Relaxed structures from a DFT study of the aqueous cleavage of the Ge-Ge bond of Ge(GeH3)2(OH)-GeH3 (a cluster model of germanium) by water; 3 further explicit waters

They can include metastable forms and fragments. Learned potentials proposed many of the starting structures.

The reactants' complex (4 Ge, 18 H and 5 O atoms, singlet), relaxed in B3LYP-D4 in a continuum of water:
27
pbc="F F F"
O -0.778 0.121 -1.245
Ge 0.472 -1.17 -0.804
Ge 2.321 -0.908 -2.382
Ge -0.799 -3.24 -1.025
Ge 1.205 -0.76 1.497
O -2.788 0.077 0.534
O 0.551 2.51 -1.164
O -1.663 1.537 2.545
O 0.024 3.342 1.377
H -0.346 1.012 -1.237
H 2.942 0.497 -2.228
H 1.833 -1.071 -3.836
H 3.415 -1.96 -2.105
H -1.275 -3.442 -2.478
H -2.035 -3.189 -0.103
H 0.076 -4.441 -0.617
H 0.067 -1.021 2.507
H 2.378 -1.703 1.838
H 1.685 0.696 1.665
H -2.881 -0.859 0.767
H -0.435 4.196 1.396
H 1.484 2.248 -1.193
H 0.399 2.832 -0.238
H -2.063 0.094 -0.151
H -2.085 0.978 1.842
H -0.605 2.701 1.799
H -1.1 0.921 3.039

The products' complex (4 Ge, 18 H and 5 O atoms, singlet), relaxed in B3LYP-D4 in a continuum of water:
27
pbc="F F F"
O -2.235 0.993 0.854
Ge -0.932 0.674 -0.419
Ge 1.098 1.485 0.683
Ge -1.707 1.619 -2.538
Ge 2.057 -0.743 -2.835
O 0.936 -2.394 0.901
O -0.934 -1.124 -0.65
O -1.881 -0.233 3.248
O 0.692 -1.137 3.315
H -3.131 0.895 0.494
H 2.213 0.429 0.628
H 1.57 2.763 -0.036
H 0.776 1.822 2.152
H -0.967 2.94 -2.815
H -3.221 1.895 -2.452
H -1.431 0.628 -3.683
H 3.232 -0.549 -3.811
H 0.954 -1.569 -3.518
H 1.495 0.632 -2.436
H 1.766 -2.103 0.492
H -0.237 -0.789 3.302
H -0.28 -1.582 -0.065
H 2.554 -1.477 -1.579
H 0.907 -1.935 1.779
H -2.491 -0.985 3.289
H 1.251 -0.345 3.332
H -2.053 0.19 2.367

An intermediate (4 Ge, 18 H and 5 O atoms, singlet), relaxed in B3LYP-D4 in a continuum of water:
27
pbc="F F F"
O -0.427 1.485 -0.556
Ge 0.742 0.81 0.652
Ge 0.389 2.054 2.722
Ge 2.907 0.274 -0.357
Ge 0.521 -2.915 -1.36
O -2.454 -0.794 1.791
O -0.156 0.402 -3.036
O -3.01 1.356 0.267
O 0.004 -0.916 1.054
H -2.082 1.471 -0.063
H -1.12 2.1 3.012
H 0.945 3.474 2.53
H 1.139 1.333 3.853
H 3.564 -0.837 0.476
H 2.697 -0.18 -1.808
H 3.765 1.551 -0.313
H 1.988 -3.442 -1.673
H -0.235 -4.282 -1.664
H 0.275 -2.282 -2.81
H 0.011 -0.556 -2.925
H -0.985 -0.914 1.343
H -0.308 1.098 -1.464
H 0.644 0.737 -3.47
H -2.771 -0.011 1.262
H -3.201 2.16 0.774
H 0.136 -1.63 0.283
H -2.979 -1.548 1.481

An intermediate (4 Ge, 18 H and 5 O atoms, singlet), relaxed in B3LYP-D4 in a continuum of water:
27
pbc="F F F"
O -1.038 -1.257 0.042
Ge -0.484 -0.33 -1.446
Ge -2.468 0.871 -2.198
Ge 0.885 -1.798 -2.85
Ge 2.461 -1.162 1.49
O -0.301 2.107 1.351
O 0.624 0.991 -0.762
O -2.192 0.441 1.787
O 1.491 1.607 3.124
H -0.278 -1.704 0.469
H -3.588 -0.144 -2.48
H -2.127 1.645 -3.483
H -2.905 1.849 -1.093
H 1.26 -3.056 -2.05
H 2.152 -1.038 -3.279
H 0.07 -2.194 -4.095
H 3.598 -2.281 1.389
H 1.267 -2.186 1.147
H 2.633 -0.697 -0.043
H -1.111 1.507 1.567
H 0.395 1.94 2.089
H 1.481 0.592 -0.505
H 0.093 1.706 0.486
H -1.846 -0.258 1.167
H -3.044 0.718 1.414
H 1.868 0.748 2.778
H 1.104 1.381 3.986
